Relaxed surfaces of NbTaO5 (Cm)

Miller indices refer to the conventional cell with roughly a = 12.8 Å, b = 3.8 Å, c = 4.0 Å, beta = 90.8°. A slab's termination, or an adsorbate's site, needn't be the most stable one. Unless it was free, the lattice is the bulk crystal's, which may come from another functional.

A (311) slab (5 Nb, 25 O and 5 Ta atoms), relaxed in r2SCAN+rVV10 with the first 19 atoms held:
35
Lattice="5.4723 0 0 -1.5098 7.681 0 0 0 28.5308" pbc="T T F"
O 4.178 5.225 11.831
O 0.164 2.65 11.873
O 1.544 0.291 11.96
O 2.869 3.056 12.097
O 1.411 5.627 12.054
Nb 1.686 1.794 13.09
Ta 2.723 4.949 13.142
O 1.505 3.747 14.133
O 2.964 1.173 14.175
O 2.833 6.495 14.262
O 0.196 1.578 14.399
O 4.21 4.15 14.356
Nb 4.485 0.316 15.392
Ta 0.05 3.471 15.444
O 4.304 2.269 16.435
O -1.219 7.376 16.477
O 0.16 5.017 16.564
O 2.995 0.1 16.701
O 1.537 2.672 16.658
O 4.399 0.31 7.164
Ta 4.246 0.383 8.874
O 3.915 2.175 9.494
O 1.368 6.938 9.512
O -1.263 7.265 9.715
O -0.041 4.64 9.826
Nb 4.44 3.402 10.835
Ta 0.077 6.379 10.751
Ta 2.752 1.87 17.666
Nb 0.136 6.554 17.805
O 1.751 0.632 18.701
O 1.451 5.679 18.867
O 3.28 3.071 19.042
O 4.279 6.016 18.998
Nb 2.942 4.856 19.675
O 2.834 4.909 21.371

A (010) slab (6 Nb, 30 O and 6 Ta atoms), relaxed in r2SCAN+rVV10 with the first 14 atoms held:
42
Lattice="3.9138 0 0 -0.1318 12.9277 0 0 0 24.4617" pbc="T T F"
O 0.003 0 11.275
Nb 0.202 1.874 11.275
O 1.988 1.938 11.275
O 3.862 4.082 11.275
O -0.078 8.864 11.275
O 1.796 11.005 11.275
Ta 3.631 11.021 11.275
O -0.012 2.4 13.187
O 1.862 4.541 13.187
Ta 3.697 4.558 13.187
O -0.063 6.464 13.187
Nb 0.136 8.338 13.187
O 1.922 8.402 13.187
O 3.797 10.545 13.187
O 1.924 1.948 6.99
O 1.826 10.978 7.038
O 3.894 0.006 7.401
Nb 0.157 1.958 7.477
O 3.832 3.898 7.46
O -0.074 9.014 7.478
Ta 3.684 10.992 7.486
O 3.847 6.446 9.198
Nb 0.078 8.333 9.243
O 0.035 2.239 9.324
Ta 3.744 4.551 9.265
O 3.765 10.741 9.314
O 1.88 4.451 9.367
O 1.886 8.477 9.381
O 1.952 2.013 15.081
O 3.831 4.277 15.148
O -0.031 8.703 15.138
O 1.815 10.915 15.094
Nb 0.144 1.869 15.219
Ta 3.678 11.014 15.196
O 3.781 12.91 15.263
O -0.008 2.55 16.983
Ta 3.75 4.528 16.975
Nb 0.091 8.421 16.985
O 3.766 10.362 17.002
O 3.828 6.47 17.061
O 1.891 4.514 17.424
O 1.858 8.412 17.472

A (100) slab (2 Nb, 10 O and 2 Ta atoms), relaxed in r2SCAN+rVV10 with the first 6 atoms held:
14
Lattice="3.8247 0 0 0 3.9138 0 0 0 26.1458" pbc="T T F"
Nb 1.912 0.136 11.707
O 1.912 1.922 11.77
O 0 3.835 12.232
O 1.912 3.797 13.914
O 0 1.796 14.373
Ta 0 3.631 14.39
O 0 0 7.543
O 1.912 1.942 7.644
Ta 1.912 3.825 7.943
O 1.912 3.855 9.817
O 0 3.775 16.281
Nb 0 3.82 18.163
O 0 1.692 18.531
O 1.912 3.622 18.535

A (110) slab (4 Nb, 20 O and 4 Ta atoms), relaxed in r2SCAN+rVV10 with the first 12 atoms held:
28
Lattice="3.9138 0 0 -0.0659 6.7408 0 0 0 28.2135" pbc="T T F"
O 1.862 2.727 11.725
Ta 3.697 2.743 11.73
O 3.851 4.57 12.27
Nb 0.136 6.368 12.802
O 1.922 6.429 12.82
O 3.862 1.744 13.428
O 3.835 6.329 14.785
O 1.862 1.642 15.393
Ta 3.697 1.658 15.397
O 3.851 3.485 15.938
Nb 0.136 5.283 16.47
O 1.922 5.344 16.488
O 0.065 1.761 7.522
O 1.97 3.77 7.606
Ta 3.812 3.623 8.036
O 0.042 5.565 8.44
Nb 0.207 0.584 9.036
O 2.02 0.728 9.192
O 3.854 3.034 9.768
O 0.009 0.705 11.091
O 3.833 0.64 17.113
O 3.859 5.059 18.43
O 1.814 0.594 19.02
Ta 3.69 0.729 19.146
O 3.731 2.499 19.724
Nb 0.02 4.439 20.169
O 1.788 4.274 20.634
O 3.705 6.286 20.674
